Relaxed crystal structures

MnInO3 (R3m), relaxed in r2SCAN:
{"group": "R3m", "cell": {"a": 3.367, "c": 17.621}, "sites": [["In", "3a", 0, 0, 0], ["Mn", "3a", 0, 0, 0.4978], ["O", "3a", 0, 0, 0.3885], ["O", "3a", 0, 0, 0.6063], ["O", "3a", 0, 0, 0.1614]]}

MnScO3 (R3m), relaxed in r2SCAN:
{"group": "R3m", "cell": {"a": 3.356, "c": 16.961}, "sites": [["Sc", "3a", 0, 0, 0], ["Mn", "3a", 0, 0, 0.4923], ["O", "3a", 0, 0, 0.3799], ["O", "3a", 0, 0, 0.603], ["O", "3a", 0, 0, 0.1487]]}

MnScO3 (Cm), relaxed in r2SCAN:
{"group": "Cm", "cell": {"a": 5.649, "b": 10.529, "c": 5.853, "beta": 106.94}, "sites": [["Sc", "2a", 0.992, 0, 0.975], ["Sc", "4b", 0.0114, 0.3315, 0.0592], ["Mn", "2a", 0.5365, 0, 0.51], ["Mn", "4b", 0.9963, 0.167, 0.5244], ["O", "2a", 0.3674, 0, 0.1782], ["O", "4b", 0.9033, 0.1467, 0.1877], ["O", "2a", 0.5891, 0, 0.8413], ["O", "4b", 0.1326, 0.1859, 0.8581], ["O", "2a", -0.0642, 0, 0.5954], ["O", "4b", 0.0944, 0.3274, 0.4601]]}

FeScO3 (Cm), relaxed in r2SCAN:
{"group": "Cm", "cell": {"a": 5.715, "b": 10.617, "c": 5.901, "beta": 107.65}, "sites": [["Sc", "2a", 0.992, 0, 0.975], ["Sc", "4b", 0.0026, 0.3298, 0.0424], ["Fe", "2a", 0.5542, 0, 0.5064], ["Fe", "4b", 0.9615, 0.1701, 0.5105], ["O", "2a", 0.3592, 0, 0.1762], ["O", "4b", 0.8933, 0.1443, 0.1691], ["O", "2a", 0.5631, 0, 0.8229], ["O", "4b", 0.1273, 0.1879, 0.8499], ["O", "2a", 0.9273, 0, 0.592], ["O", "4b", 0.1092, 0.3212, 0.4456]]}

TlFeO3 (R3m), relaxed in r2SCAN:
{"group": "R3m", "cell": {"a": 3.393, "c": 18.81}, "sites": [["Tl", "3a", 0, 0, 0], ["Fe", "3a", 0, 0, 0.4995], ["O", "3a", 0, 0, 0.3935], ["O", "3a", 0, 0, 0.605], ["O", "3a", 0, 0, 0.1655]]}

CoInO3 (Cmcm), relaxed in r2SCAN:
{"group": "Cmcm", "cell": {"a": 3.319, "b": 5.729, "c": 12.066}, "sites": [["Co", "4c", 0, 0.3082, 0.25], ["In", "4a", 0, 0, 0], ["O", "4c", 0, 0.9964, 0.25], ["O", "8f", 0, 0.3355, 0.0874]]}

FeInO3 (R3m), relaxed in HSE06:
{"group": "R3m", "cell": {"a": 3.321, "c": 18.438}, "sites": [["In", "3a", 0, 0, 0], ["Fe", "3a", 0, 0, 0.4993], ["O", "3a", 0, 0, 0.3895], ["O", "3a", 0, 0, 0.608], ["O", "3a", 0, 0, 0.1645]]}

FeInO3 (C2/m), relaxed in r2SCAN:
{"group": "C2/m", "cell": {"a": 13.107, "b": 3.247, "c": 6.052, "beta": 102.02}, "sites": [["Fe", "4i", 0.0858, 0, 0.7882], ["In", "4i", 0.3436, 0, 0.6883], ["O", "4i", 0.1561, 0, 0.0879], ["O", "4i", 0.1713, 0, 0.5666], ["O", "4i", 0.4866, 0, 0.2551]]}

FeInO3 (Pna21), relaxed in r2SCAN:
{"group": "Pna2_1", "cell": {"a": 5.421, "b": 9.083, "c": 9.864}, "sites": [["In", "4a", 0.1705, 0.152, 0.5807], ["In", "4a", 0.659, 0.0253, 0.805], ["Fe", "4a", 0.8356, 0.1602, 0.2997], ["Fe", "4a", 0.162, 0.1583, 0.0039], ["O", "4a", 0.9619, 0.3215, 0.4204], ["O", "4a", 0.5022, 0.4925, 0.4296], ["O", "4a", 0.6715, 1.0143, 0.2015], ["O", "4a", 0.145, 0.1654, 0.1967], ["O", "4a", 0.8302, 0.1701, 0.6766], ["O", "4a", 0.4865, 0.1763, 0.9485]]}
